Relaxed structures from a DFT study of an adlayer of atomic O on Si-terminated HfSi(210) (axes b < c < a)

They can include metastable forms and reference structures, such as a clean host or a free molecule. Learned potentials proposed many of the starting structures, and made any amorphous part.

A slab (Hf24OSi24), relaxed in rev-vdW-DF2 with the first 20 atoms held:
49
Lattice="11.48 0 0 -4.7718 9.3161 0 0 0 20" pbc="T T F"
Si 0.788 1.233 6
Si 4.815 4.577 6
Si -1.598 5.891 6
Si 2.429 9.235 6
Hf 9.566 1.217 6.156
Hf 3.223 2.393 6.156
Hf 7.18 5.875 6.156
Hf 0.837 7.051 6.156
Hf 6.514 2.595 6.669
Hf 0.172 3.771 6.669
Hf 4.129 7.253 6.669
Hf -2.214 8.428 6.669
Si 4.923 0.411 6.825
Si 8.95 3.754 6.825
Si 2.537 5.069 6.825
Si 6.564 8.412 6.825
Si 2.329 3.303 8.543
Si 7.395 4.618 8.543
Si -0.057 7.961 8.543
Si 5.009 9.276 8.543
Hf 4.685 4.615 8.749
Hf 0.739 1.103 8.754
Hf -1.65 5.768 8.768
Hf 2.303 9.288 8.755
Hf 4.028 1.335 9.242
Hf 1.643 5.993 9.236
Hf 6.798 7.139 9.249
Hf 9.17 2.491 9.25
Si 4.065 7.19 9.342
Si 6.439 2.536 9.364
Si 0.072 3.76 9.355
Si -2.309 8.415 9.352
Hf 2.254 3.337 11.18
Hf 7.336 4.547 11.181
Si 2.525 7.916 11.247
Hf -0.165 7.989 11.18
Si -0.124 2.092 11.304
Hf 4.93 9.215 11.255
Si 4.944 3.314 11.37
Si -2.548 6.739 11.364
Hf 1.586 0.096 11.626
Hf -0.775 4.773 11.644
Hf 4.361 5.905 11.609
Hf 6.776 1.236 11.665
Si 3.995 1.181 12.069
Si 9.056 2.722 12.062
Si 1.616 5.831 12.064
Si 6.637 7.23 12.064
O 8.649 1.143 12.697

A slab (Hf24OSi24), relaxed in rev-vdW-DF2 with the first 20 atoms held:
49
Lattice="11.48 0 0 -4.7718 9.3161 0 0 0 20" pbc="T T F"
Si 0.788 1.233 6
Si 4.815 4.577 6
Si -1.598 5.891 6
Si 2.429 9.235 6
Hf 9.566 1.217 6.156
Hf 3.223 2.393 6.156
Hf 7.18 5.875 6.156
Hf 0.837 7.051 6.156
Hf 6.514 2.595 6.669
Hf 0.172 3.771 6.669
Hf 4.129 7.253 6.669
Hf -2.214 8.428 6.669
Si 4.923 0.411 6.825
Si 8.95 3.754 6.825
Si 2.537 5.069 6.825
Si 6.564 8.412 6.825
Si 2.329 3.303 8.543
Si 7.395 4.618 8.543
Si -0.057 7.961 8.543
Si 5.009 9.276 8.543
Hf 0.719 1.126 8.746
Hf 2.299 9.273 8.746
Hf 4.685 4.616 8.753
Hf -1.668 5.783 8.8
Hf 4.041 1.36 9.242
Hf 9.176 2.491 9.25
Hf 1.647 5.996 9.242
Hf 6.812 7.143 9.284
Si -2.314 8.456 9.329
Si 6.46 2.53 9.35
Si 0.078 3.777 9.361
Si 4.07 7.188 9.352
Hf 2.25 3.344 11.185
Hf -0.146 8.033 11.167
Hf 4.949 9.207 11.159
Si -0.141 2.084 11.342
Hf 7.415 4.52 11.268
Si 2.55 7.975 11.34
Si 4.955 3.336 11.371
Si -2.537 6.85 11.37
Hf 1.588 0.105 11.619
Hf 6.732 1.239 11.605
Hf 4.358 5.917 11.633
Hf -0.835 4.748 11.687
Si 9.068 2.407 12.032
Si 3.985 1.223 12.066
Si 1.601 5.852 12.068
Si 6.574 7.318 12.059
O -2.622 5.461 12.498

A slab (Hf24OSi24), relaxed in rev-vdW-DF2 with the first 20 atoms held:
49
Lattice="11.48 0 0 -4.7718 9.3161 0 0 0 20" pbc="T T F"
Si 0.788 1.233 6
Si 4.815 4.577 6
Si -1.598 5.891 6
Si 2.429 9.235 6
Hf 9.566 1.217 6.156
Hf 3.223 2.393 6.156
Hf 7.18 5.875 6.156
Hf 0.837 7.051 6.156
Hf 6.514 2.595 6.669
Hf 0.172 3.771 6.669
Hf 4.129 7.253 6.669
Hf -2.214 8.428 6.669
Si 4.923 0.411 6.825
Si 8.95 3.754 6.825
Si 2.537 5.069 6.825
Si 6.564 8.412 6.825
Si 2.329 3.303 8.543
Si 7.395 4.618 8.543
Si -0.057 7.961 8.543
Si 5.009 9.276 8.543
Hf 4.685 4.619 8.747
Hf 0.738 1.106 8.755
Hf -1.641 5.769 8.764
Hf 2.294 9.272 8.764
Hf 4.021 1.341 9.222
Hf 9.178 2.484 9.247
Hf 1.649 5.995 9.238
Si 6.457 2.521 9.344
Si 0.081 3.755 9.35
Hf 6.79 7.143 9.257
Si -2.311 8.418 9.35
Si 4.074 7.195 9.358
Si 4.996 3.282 11.232
Hf 2.262 3.422 11.235
Hf 7.39 4.536 11.183
Hf -0.154 8.041 11.188
Hf 4.998 9.198 11.189
Si -0.127 2.095 11.342
Si 2.57 7.991 11.303
Si -2.534 6.757 11.359
Hf 1.6 0.101 11.63
Hf 6.741 1.236 11.63
Hf -0.855 4.72 11.615
Hf 4.366 5.871 11.654
Si 3.999 1.219 12.052
Si 9.024 2.532 12.063
Si 1.423 5.922 12.065
Si 6.661 7.223 12.07
O 2.775 5.072 12.746

A slab (Hf24OSi24), relaxed in rev-vdW-DF2 with the first 20 atoms held:
49
Lattice="11.48 0 0 -4.7718 9.3161 0 0 0 20" pbc="T T F"
Si 0.788 1.233 6
Si 4.815 4.577 6
Si -1.598 5.891 6
Si 2.429 9.235 6
Hf 9.566 1.217 6.156
Hf 3.223 2.393 6.156
Hf 7.18 5.875 6.156
Hf 0.837 7.051 6.156
Hf 6.514 2.595 6.669
Hf 0.172 3.771 6.669
Hf 4.129 7.253 6.669
Hf -2.214 8.428 6.669
Si 4.923 0.411 6.825
Si 8.95 3.754 6.825
Si 2.537 5.069 6.825
Si 6.564 8.412 6.825
Si 2.329 3.303 8.543
Si 7.395 4.618 8.543
Si -0.057 7.961 8.543
Si 5.009 9.276 8.543
Hf 0.758 1.091 8.733
Hf 4.684 4.638 8.727
Hf 2.294 9.277 8.746
Hf -1.652 5.756 8.766
Hf 4.018 1.33 9.223
Hf 1.632 5.991 9.248
Hf 6.78 7.151 9.249
Hf 9.177 2.483 9.304
Si 0.077 3.745 9.336
Si -2.307 8.399 9.348
Si 6.44 2.538 9.369
Si 4.045 7.199 9.354
Hf 2.219 3.346 11.17
Si 4.849 3.332 11.218
Hf -0.162 7.98 11.186
Hf 4.962 9.22 11.2
Si -0.086 2.052 11.254
Hf 7.35 4.461 11.321
Si -2.544 6.7 11.361
Si 2.545 7.984 11.378
Hf 1.605 0.062 11.625
Hf -0.786 4.697 11.633
Hf 4.344 5.908 11.609
Hf 6.744 1.294 11.651
Si 3.986 1.198 12.042
Si 1.602 5.847 12.066
Si 6.639 7.208 12.055
Si 9.169 2.52 12.195
O 7.461 2.903 12.744

A slab (Hf24O4Si24), relaxed in rev-vdW-DF2 with the first 20 atoms held:
52
Lattice="11.48 0 0 -4.7718 9.3161 0 0 0 20" pbc="T T F"
Si 0.788 1.233 6
Si 4.815 4.577 6
Si -1.598 5.891 6
Si 2.429 9.235 6
Hf 9.566 1.217 6.156
Hf 3.223 2.393 6.156
Hf 7.18 5.875 6.156
Hf 0.837 7.051 6.156
Hf 6.514 2.595 6.669
Hf 0.172 3.771 6.669
Hf 4.129 7.253 6.669
Hf -2.214 8.428 6.669
Si 4.923 0.411 6.825
Si 8.95 3.754 6.825
Si 2.537 5.069 6.825
Si 6.564 8.412 6.825
Si 2.329 3.303 8.543
Si 7.395 4.618 8.543
Si -0.057 7.961 8.543
Si 5.009 9.276 8.543
Hf 4.679 4.64 8.716
Hf -1.658 5.786 8.711
Hf 0.73 1.114 8.806
Hf 2.291 9.284 8.761
Hf 1.66 6.013 9.221
Hf 6.787 7.145 9.237
Hf 4.056 1.324 9.276
Si 6.439 2.532 9.348
Hf 9.184 2.493 9.272
Si 0.066 3.797 9.302
Si 4.064 7.199 9.338
Si -2.315 8.431 9.411
Hf 7.298 4.533 11.145
Hf 2.221 3.353 11.22
Si 4.933 3.358 11.206
Si -2.595 6.637 11.217
Si -0.192 2.179 11.269
Hf -0.214 7.937 11.258
Si 2.495 7.943 11.261
Hf 4.959 9.182 11.343
Hf -0.773 4.77 11.598
Hf 4.34 5.915 11.592
Hf 6.717 1.278 11.702
Hf 1.593 0.066 11.819
Si 8.985 2.799 12.093
Si 1.601 5.853 12.063
Si 6.685 7.082 12.063
Si 4.18 1.131 12.435
O -0.224 0.863 12.454
O 2.616 1.854 12.633
O 8.592 1.192 12.659
O -1.303 8.897 12.78

A slab (Hf24O4Si24), relaxed in rev-vdW-DF2 with the first 20 atoms held:
52
Lattice="11.48 0 0 -4.7718 9.3161 0 0 0 20" pbc="T T F"
Si 0.788 1.233 6
Si 4.815 4.577 6
Si -1.598 5.891 6
Si 2.429 9.235 6
Hf 9.566 1.217 6.156
Hf 3.223 2.393 6.156
Hf 7.18 5.875 6.156
Hf 0.837 7.051 6.156
Hf 6.514 2.595 6.669
Hf 0.172 3.771 6.669
Hf 4.129 7.253 6.669
Hf -2.214 8.428 6.669
Si 4.923 0.411 6.825
Si 8.95 3.754 6.825
Si 2.537 5.069 6.825
Si 6.564 8.412 6.825
Si 2.329 3.303 8.543
Si 7.395 4.618 8.543
Si -0.057 7.961 8.543
Si 5.009 9.276 8.543
Hf 0.771 1.084 8.738
Hf 4.686 4.653 8.701
Hf -1.645 5.757 8.726
Hf 2.294 9.281 8.769
Hf 1.641 5.988 9.225
Hf 6.78 7.152 9.223
Hf 4.039 1.316 9.275
Hf 9.169 2.509 9.278
Si 0.065 3.748 9.317
Si 4.043 7.197 9.332
Si 6.438 2.53 9.399
Si -2.31 8.396 9.382
Si 4.843 3.369 11.117
Si -0.191 2.047 11.152
Hf 2.189 3.309 11.234
Si -2.611 6.629 11.227
Hf 4.924 9.169 11.238
Hf 7.275 4.523 11.27
Hf -0.22 7.91 11.263
Si 2.48 7.937 11.298
Hf -0.813 4.67 11.622
Hf 4.335 5.925 11.594
Hf 1.68 0.088 11.716
Hf 6.772 1.339 11.781
Si 1.575 5.809 12.052
Si 6.638 7.217 12.05
Si 4.2 1.139 12.376
O 8.748 1.104 12.642
Si 9.103 2.803 12.563
O 2.628 1.832 12.653
O 7.416 3.121 12.82
O -1.265 8.9 12.774

A slab (Hf24O4Si24), relaxed in rev-vdW-DF2 with the first 20 atoms held:
52
Lattice="11.48 0 0 -4.7718 9.3161 0 0 0 20" pbc="T T F"
Si 0.788 1.233 6
Si 4.815 4.577 6
Si -1.598 5.891 6
Si 2.429 9.235 6
Hf 9.566 1.217 6.156
Hf 3.223 2.393 6.156
Hf 7.18 5.875 6.156
Hf 0.837 7.051 6.156
Hf 6.514 2.595 6.669
Hf 0.172 3.771 6.669
Hf 4.129 7.253 6.669
Hf -2.214 8.428 6.669
Si 4.923 0.411 6.825
Si 8.95 3.754 6.825
Si 2.537 5.069 6.825
Si 6.564 8.412 6.825
Si 2.329 3.303 8.543
Si 7.395 4.618 8.543
Si -0.057 7.961 8.543
Si 5.009 9.276 8.543
Hf 0.75 1.099 8.737
Hf 4.681 4.61 8.755
Hf -1.641 5.766 8.757
Hf 2.303 9.296 8.751
Hf 4.021 1.335 9.23
Hf 1.637 5.999 9.227
Hf 6.799 7.141 9.237
Hf 9.166 2.499 9.25
Si 0.068 3.765 9.339
Si 4.079 7.17 9.326
Si -2.314 8.403 9.337
Si 6.451 2.526 9.378
Si 2.608 7.898 11.131
Si -0.2 2.118 11.189
Hf 2.216 3.307 11.226
Hf 7.361 4.548 11.19
Hf -0.146 7.973 11.249
Hf 4.982 9.19 11.234
Si 4.972 3.353 11.294
Si -2.588 6.77 11.273
Hf 1.545 0.125 11.628
Hf 4.403 5.909 11.62
Hf 6.864 1.19 11.747
Hf -0.729 4.817 11.674
Si 4.016 1.195 11.929
Si 9.071 2.784 12.096
Si 1.804 5.754 12.082
Si 6.642 7.232 12.08
O 8.741 1.161 12.679
O 2.6 1.655 12.713
O 0.292 6.386 12.682
O 5.221 0.434 12.806

A slab (Hf24O4Si24), relaxed in rev-vdW-DF2 with the first 20 atoms held:
52
Lattice="11.48 0 0 -4.7718 9.3161 0 0 0 20" pbc="T T F"
Si 0.788 1.233 6
Si 4.815 4.577 6
Si -1.598 5.891 6
Si 2.429 9.235 6
Hf 9.566 1.217 6.156
Hf 3.223 2.393 6.156
Hf 7.18 5.875 6.156
Hf 0.837 7.051 6.156
Hf 6.514 2.595 6.669
Hf 0.172 3.771 6.669
Hf 4.129 7.253 6.669
Hf -2.214 8.428 6.669
Si 4.923 0.411 6.825
Si 8.95 3.754 6.825
Si 2.537 5.069 6.825
Si 6.564 8.412 6.825
Si 2.329 3.303 8.543
Si 7.395 4.618 8.543
Si -0.057 7.961 8.543
Si 5.009 9.276 8.543
Hf 4.673 4.618 8.748
Hf -1.669 5.788 8.738
Hf 0.728 1.115 8.805
Hf 2.308 9.295 8.756
Hf 4.029 1.324 9.236
Hf 1.655 6.026 9.218
Hf 6.797 7.144 9.235
Hf 9.191 2.502 9.287
Si 0.073 3.813 9.303
Si 4.084 7.183 9.331
Si 6.459 2.532 9.359
Si -2.314 8.42 9.353
Hf 2.223 3.396 11.227
Hf 7.351 4.575 11.165
Si 2.593 7.91 11.172
Hf -0.12 8.04 11.209
Si -0.19 2.224 11.258
Si 4.973 3.368 11.27
Si -2.503 6.77 11.337
Hf 5.02 9.197 11.334
Hf -0.737 4.812 11.606
Hf 4.355 5.898 11.608
Hf 1.507 0.108 11.672
Hf 6.838 1.236 11.724
Si 3.98 1.227 11.915
Si 6.683 7.105 12.029
Si 9.032 2.849 12.137
Si 1.63 5.897 12.075
O -0.22 0.934 12.47
O 8.668 1.22 12.674
O 2.572 1.74 12.674
O 5.195 0.43 12.763

A slab (Hf24O6Si24), relaxed in rev-vdW-DF2 with the first 20 atoms held:
54
Lattice="11.48 0 0 -4.7718 9.3161 0 0 0 20" pbc="T T F"
Si 0.788 1.233 6
Si 4.815 4.577 6
Si -1.598 5.891 6
Si 2.429 9.235 6
Hf 9.566 1.217 6.156
Hf 3.223 2.393 6.156
Hf 7.18 5.875 6.156
Hf 0.837 7.051 6.156
Hf 6.514 2.595 6.669
Hf 0.172 3.771 6.669
Hf 4.129 7.253 6.669
Hf -2.214 8.428 6.669
Si 4.923 0.411 6.825
Si 8.95 3.754 6.825
Si 2.537 5.069 6.825
Si 6.564 8.412 6.825
Si 2.329 3.303 8.543
Si 7.395 4.618 8.543
Si -0.057 7.961 8.543
Si 5.009 9.276 8.543
Hf 4.677 4.637 8.706
Hf -1.643 5.778 8.714
Hf 2.293 9.285 8.734
Hf 0.731 1.106 8.796
Hf 1.658 6.005 9.203
Hf 6.782 7.145 9.231
Hf 4.062 1.318 9.35
Hf 9.187 2.493 9.259
Si 0.066 3.79 9.305
Si 4.065 7.188 9.329
Si 6.454 2.519 9.37
Si -2.318 8.424 9.393
Si 4.913 3.409 11.136
Si -2.642 6.627 11.135
Si -0.206 2.166 11.232
Hf 2.205 3.323 11.213
Hf 7.298 4.51 11.151
Si 2.509 7.942 11.187
Hf -0.242 7.884 11.3
Hf 4.967 9.164 11.331
Hf 4.379 5.923 11.602
Hf -0.748 4.773 11.666
Hf 1.522 0.022 11.801
Hf 6.722 1.279 11.821
Si 9 2.794 12.091
Si 1.785 5.763 12.074
Si 6.685 7.075 12.073
O -0.24 0.876 12.447
Si 4.024 1.136 12.372
O 8.632 1.181 12.654
O 2.54 1.859 12.677
O 0.256 6.3 12.706
O -1.348 8.904 12.749
O 5.358 1.36 13.297

A slab (Hf24O6Si24), relaxed in rev-vdW-DF2 with the first 20 atoms held:
54
Lattice="11.48 0 0 -4.7718 9.3161 0 0 0 20" pbc="T T F"
Si 0.788 1.233 6
Si 4.815 4.577 6
Si -1.598 5.891 6
Si 2.429 9.235 6
Hf 9.566 1.217 6.156
Hf 3.223 2.393 6.156
Hf 7.18 5.875 6.156
Hf 0.837 7.051 6.156
Hf 6.514 2.595 6.669
Hf 0.172 3.771 6.669
Hf 4.129 7.253 6.669
Hf -2.214 8.428 6.669
Si 4.923 0.411 6.825
Si 8.95 3.754 6.825
Si 2.537 5.069 6.825
Si 6.564 8.412 6.825
Si 2.329 3.303 8.543
Si 7.395 4.618 8.543
Si -0.057 7.961 8.543
Si 5.009 9.276 8.543
Hf 4.687 4.649 8.699
Hf -1.667 5.776 8.7
Hf 0.749 1.102 8.78
Hf 2.286 9.273 8.765
Hf 1.655 6.019 9.21
Hf 6.774 7.148 9.219
Hf 9.211 2.518 9.288
Si 0.081 3.803 9.275
Si 4.057 7.195 9.331
Hf 4.06 1.304 9.35
Si 6.476 2.514 9.419
Si -2.322 8.404 9.383
Si 4.831 3.414 11.085
Si -0.2 2.133 11.157
Hf 2.173 3.348 11.224
Hf 7.26 4.508 11.245
Si -2.617 6.595 11.196
Hf -0.259 7.879 11.233
Si 2.46 7.961 11.297
Hf 4.974 9.134 11.328
Hf -0.798 4.682 11.582
Hf 4.289 5.919 11.595
Hf 1.521 0.006 11.767
Hf 6.748 1.394 11.922
Si 6.649 7.056 12.036
Si 1.561 5.852 12.052
Si 3.992 1.147 12.334
O -0.23 0.861 12.405
O 8.713 1.176 12.6
Si 9.111 2.882 12.623
O 2.501 1.845 12.659
O -1.336 8.893 12.701
O 7.448 3.221 12.862
O 5.299 1.333 13.294

A slab (Hf24O6Si24), relaxed in rev-vdW-DF2 with the first 20 atoms held:
54
Lattice="11.48 0 0 -4.7718 9.3161 0 0 0 20" pbc="T T F"
Si 0.788 1.233 6
Si 4.815 4.577 6
Si -1.598 5.891 6
Si 2.429 9.235 6
Hf 9.566 1.217 6.156
Hf 3.223 2.393 6.156
Hf 7.18 5.875 6.156
Hf 0.837 7.051 6.156
Hf 6.514 2.595 6.669
Hf 0.172 3.771 6.669
Hf 4.129 7.253 6.669
Hf -2.214 8.428 6.669
Si 4.923 0.411 6.825
Si 8.95 3.754 6.825
Si 2.537 5.069 6.825
Si 6.564 8.412 6.825
Si 2.329 3.303 8.543
Si 7.395 4.618 8.543
Si -0.057 7.961 8.543
Si 5.009 9.276 8.543
Hf 4.69 4.642 8.716
Hf -1.641 5.759 8.707
Hf 2.296 9.269 8.742
Hf 0.744 1.105 8.764
Hf 9.188 2.492 9.231
Hf 1.646 5.993 9.22
Hf 6.772 7.134 9.209
Si 0.076 3.775 9.332
Si 4.052 7.183 9.341
Hf 4.054 1.306 9.351
Si 6.456 2.507 9.354
Si -2.327 8.427 9.377
Si 4.931 3.345 11.089
Si -2.604 6.728 11.093
Si -0.162 2.071 11.22
Hf 2.219 3.365 11.236
Hf -0.19 7.922 11.244
Si 2.525 7.915 11.226
Hf 4.927 9.157 11.235
Hf 7.342 4.528 11.273
Hf -0.805 4.806 11.632
Hf 4.411 5.899 11.649
Hf 1.632 0.11 11.746
Hf 6.728 1.237 11.821
Si 9.08 2.575 11.928
Si 6.68 7.372 12.042
Si 1.617 5.847 12.082
Si 4.106 1.136 12.435
O 8.673 1.133 12.704
O 2.612 1.86 12.693
O 6.288 5.812 12.693
O 9.084 3.996 12.807
O -1.264 8.898 12.759
O 5.438 1.35 13.363

A slab (Hf24O6Si24), relaxed in rev-vdW-DF2 with the first 20 atoms held:
54
Lattice="11.48 0 0 -4.7718 9.3161 0 0 0 20" pbc="T T F"
Si 0.788 1.233 6
Si 4.815 4.577 6
Si -1.598 5.891 6
Si 2.429 9.235 6
Hf 9.566 1.217 6.156
Hf 3.223 2.393 6.156
Hf 7.18 5.875 6.156
Hf 0.837 7.051 6.156
Hf 6.514 2.595 6.669
Hf 0.172 3.771 6.669
Hf 4.129 7.253 6.669
Hf -2.214 8.428 6.669
Si 4.923 0.411 6.825
Si 8.95 3.754 6.825
Si 2.537 5.069 6.825
Si 6.564 8.412 6.825
Si 2.329 3.303 8.543
Si 7.395 4.618 8.543
Si -0.057 7.961 8.543
Si 5.009 9.276 8.543
Hf 4.683 4.647 8.692
Hf -1.662 5.774 8.7
Hf 0.757 1.099 8.758
Hf 2.29 9.27 8.76
Hf 1.656 6.022 9.214
Hf 6.765 7.157 9.22
Si 0.093 3.819 9.29
Si 4.055 7.195 9.333
Hf 4.051 1.3 9.353
Si 6.456 2.516 9.39
Hf 9.209 2.519 9.376
Si -2.324 8.407 9.395
Si -0.144 2.094 11.066
Si 4.822 3.404 11.072
Hf 2.187 3.345 11.227
Hf 7.242 4.481 11.228
Si -2.627 6.586 11.172
Hf -0.251 7.894 11.243
Hf 4.963 9.145 11.276
Si 2.483 8.009 11.361
Hf 4.288 5.911 11.592
Hf -0.79 4.648 11.727
Hf 6.631 1.328 11.838
Hf -3.282 9.306 11.784
Si 1.582 5.864 12.039
Si 6.645 7.049 12.04
Si 9.041 2.533 12.251
O -0.288 0.891 12.395
Si 3.965 1.129 12.384
O 2.477 1.836 12.674
O 7.484 3.061 12.729
O -1.365 8.874 12.718
O -1.471 3.483 13.21
O 5.277 1.344 13.325

A slab (Hf24O8Si24), relaxed in rev-vdW-DF2 with the first 20 atoms held:
56
Lattice="11.48 0 0 -4.7718 9.3161 0 0 0 20" pbc="T T F"
Si 0.788 1.233 6
Si 4.815 4.577 6
Si -1.598 5.891 6
Si 2.429 9.235 6
Hf 9.566 1.217 6.156
Hf 3.223 2.393 6.156
Hf 7.18 5.875 6.156
Hf 0.837 7.051 6.156
Hf 6.514 2.595 6.669
Hf 0.172 3.771 6.669
Hf 4.129 7.253 6.669
Hf -2.214 8.428 6.669
Si 4.923 0.411 6.825
Si 8.95 3.754 6.825
Si 2.537 5.069 6.825
Si 6.564 8.412 6.825
Si 2.329 3.303 8.543
Si 7.395 4.618 8.543
Si -0.057 7.961 8.543
Si 5.009 9.276 8.543
Hf 4.681 4.633 8.691
Hf -1.648 5.769 8.711
Hf 2.294 9.278 8.738
Hf 0.744 1.103 8.756
Hf 1.667 6.007 9.197
Hf 6.772 7.151 9.209
Hf 4.043 1.308 9.333
Si 0.079 3.814 9.312
Si 4.063 7.18 9.316
Si 6.452 2.501 9.408
Hf 9.195 2.531 9.371
Si -2.321 8.411 9.382
Si -0.187 2.092 11.089
Si 4.82 3.386 11.085
Si -2.656 6.586 11.115
Hf 2.17 3.314 11.208
Hf 7.219 4.481 11.22
Si 2.472 7.959 11.21
Hf -0.266 7.869 11.303
Hf 4.974 9.094 11.307
Hf 4.342 5.913 11.584
Hf -0.754 4.697 11.821
Hf -3.275 9.305 11.77
Hf 6.648 1.294 11.897
Si 6.662 7.047 12.048
Si 1.782 5.757 12.079
O -0.255 0.882 12.385
Si 3.957 1.115 12.385
Si 9.014 2.696 12.444
O 8.647 1.061 12.62
O 2.473 1.831 12.663
O 0.256 6.317 12.693
O -1.4 8.875 12.741
O 7.441 3.165 12.792
O 5.26 1.33 13.337
O -1.457 3.592 13.357

A slab (Hf24O8Si24), relaxed in rev-vdW-DF2 with the first 20 atoms held:
56
Lattice="11.48 0 0 -4.7718 9.3161 0 0 0 20" pbc="T T F"
Si 0.788 1.233 6
Si 4.815 4.577 6
Si -1.598 5.891 6
Si 2.429 9.235 6
Hf 9.566 1.217 6.156
Hf 3.223 2.393 6.156
Hf 7.18 5.875 6.156
Hf 0.837 7.051 6.156
Hf 6.514 2.595 6.669
Hf 0.172 3.771 6.669
Hf 4.129 7.253 6.669
Hf -2.214 8.428 6.669
Si 4.923 0.411 6.825
Si 8.95 3.754 6.825
Si 2.537 5.069 6.825
Si 6.564 8.412 6.825
Si 2.329 3.303 8.543
Si 7.395 4.618 8.543
Si -0.057 7.961 8.543
Si 5.009 9.276 8.543
Hf 0.759 1.093 8.71
Hf 4.688 4.637 8.69
Hf -1.642 5.762 8.723
Hf 2.295 9.274 8.746
Hf 1.651 5.987 9.216
Hf 6.768 7.144 9.207
Hf 4.031 1.3 9.328
Hf 9.18 2.532 9.329
Si 0.061 3.774 9.336
Si 4.066 7.182 9.326
Si 6.46 2.486 9.402
Si -2.333 8.41 9.364
Si 4.88 3.33 11.026
Si -0.149 2.03 11.075
Si -2.679 6.652 11.124
Hf 7.257 4.502 11.237
Si 2.49 7.998 11.203
Hf 4.976 9.145 11.242
Hf 2.198 3.368 11.259
Hf -0.298 7.932 11.29
Hf 4.371 5.872 11.627
Hf 1.564 0.06 11.693
Hf -0.795 4.72 11.799
Hf 6.675 1.309 11.93
Si 1.639 5.896 11.924
Si 6.645 7.184 12.071
Si 9.089 2.653 12.403
Si 4.012 1.099 12.466
O 8.735 1.027 12.667
O 2.542 1.858 12.683
O 0.22 6.331 12.72
O 7.507 3.135 12.767
O 2.796 5.068 12.802
O -1.39 8.879 12.797
O -1.433 3.596 13.337
O 5.321 1.323 13.408

A slab (Hf24O8Si24), relaxed in rev-vdW-DF2 with the first 20 atoms held:
56
Lattice="11.48 0 0 -4.7718 9.3161 0 0 0 20" pbc="T T F"
Si 0.788 1.233 6
Si 4.815 4.577 6
Si -1.598 5.891 6
Si 2.429 9.235 6
Hf 9.566 1.217 6.156
Hf 3.223 2.393 6.156
Hf 7.18 5.875 6.156
Hf 0.837 7.051 6.156
Hf 6.514 2.595 6.669
Hf 0.172 3.771 6.669
Hf 4.129 7.253 6.669
Hf -2.214 8.428 6.669
Si 4.923 0.411 6.825
Si 8.95 3.754 6.825
Si 2.537 5.069 6.825
Si 6.564 8.412 6.825
Si 2.329 3.303 8.543
Si 7.395 4.618 8.543
Si -0.057 7.961 8.543
Si 5.009 9.276 8.543
Hf 0.74 1.097 8.737
Hf 4.682 4.639 8.705
Hf -1.619 5.756 8.709
Hf 2.3 9.296 8.706
Hf 9.164 2.493 9.203
Hf 1.625 5.971 9.194
Hf 4.06 1.311 9.312
Si 6.444 2.514 9.346
Si 0.055 3.744 9.326
Hf 6.768 7.174 9.332
Si 4.044 7.173 9.379
Si -2.332 8.44 9.41
Si 4.869 3.341 11.079
Si -2.607 6.615 11.063
Si 2.402 7.932 11.091
Si -0.23 2.029 11.194
Hf 2.17 3.289 11.218
Hf 7.276 4.492 11.212
Hf -0.266 7.882 11.297
Hf 4.819 9.175 11.314
Hf -0.758 4.755 11.672
Hf 4.338 5.902 11.72
Hf 6.713 1.278 11.804
Hf 1.578 0.004 11.923
Si 9.034 2.751 12.049
Si 1.744 5.727 12.04
Si 4.095 1.145 12.407
Si 6.576 7.307 12.465
O 8.627 1.18 12.684
O 2.568 1.817 12.664
O 6.314 5.667 12.68
O 0.246 6.298 12.7
O 4.958 7.692 12.784
O -1.24 8.916 12.791
O 5.414 1.4 13.338
O -3.963 8.221 13.422

A slab (Hf24O8Si24), relaxed in rev-vdW-DF2 with the first 20 atoms held:
56
Lattice="11.48 0 0 -4.7718 9.3161 0 0 0 20" pbc="T T F"
Si 0.788 1.233 6
Si 4.815 4.577 6
Si -1.598 5.891 6
Si 2.429 9.235 6
Hf 9.566 1.217 6.156
Hf 3.223 2.393 6.156
Hf 7.18 5.875 6.156
Hf 0.837 7.051 6.156
Hf 6.514 2.595 6.669
Hf 0.172 3.771 6.669
Hf 4.129 7.253 6.669
Hf -2.214 8.428 6.669
Si 4.923 0.411 6.825
Si 8.95 3.754 6.825
Si 2.537 5.069 6.825
Si 6.564 8.412 6.825
Si 2.329 3.303 8.543
Si 7.395 4.618 8.543
Si -0.057 7.961 8.543
Si 5.009 9.276 8.543
Hf 4.692 4.654 8.701
Hf -1.664 5.776 8.683
Hf 2.288 9.271 8.749
Hf 0.74 1.113 8.764
Hf 1.654 6.016 9.212
Hf 6.761 7.139 9.196
Hf 4.046 1.29 9.334
Hf 9.211 2.528 9.348
Si 0.081 3.827 9.291
Si 4.045 7.194 9.335
Si 6.468 2.503 9.404
Si -2.34 8.414 9.395
Si 4.805 3.334 11.02
Si -0.176 2.133 11.085
Si -2.61 6.597 11.119
Hf 2.169 3.373 11.214
Hf -0.246 7.901 11.239
Hf 7.177 4.526 11.278
Si 2.462 7.971 11.277
Hf 4.949 9.148 11.306
Hf 4.305 5.896 11.642
Hf -0.791 4.69 11.727
Hf 1.515 0.048 11.798
Hf 6.671 1.337 11.908
Si 6.676 7.215 11.966
Si 1.573 5.871 12.053
O -0.255 0.941 12.38
Si 3.993 1.13 12.384
Si 9.006 2.772 12.497
O 8.673 1.124 12.625
O 2.5 1.845 12.649
O 6.127 5.775 12.729
O -1.354 8.88 12.721
O 7.423 3.184 12.842
O 5.283 1.342 13.352
O -1.446 3.677 13.37
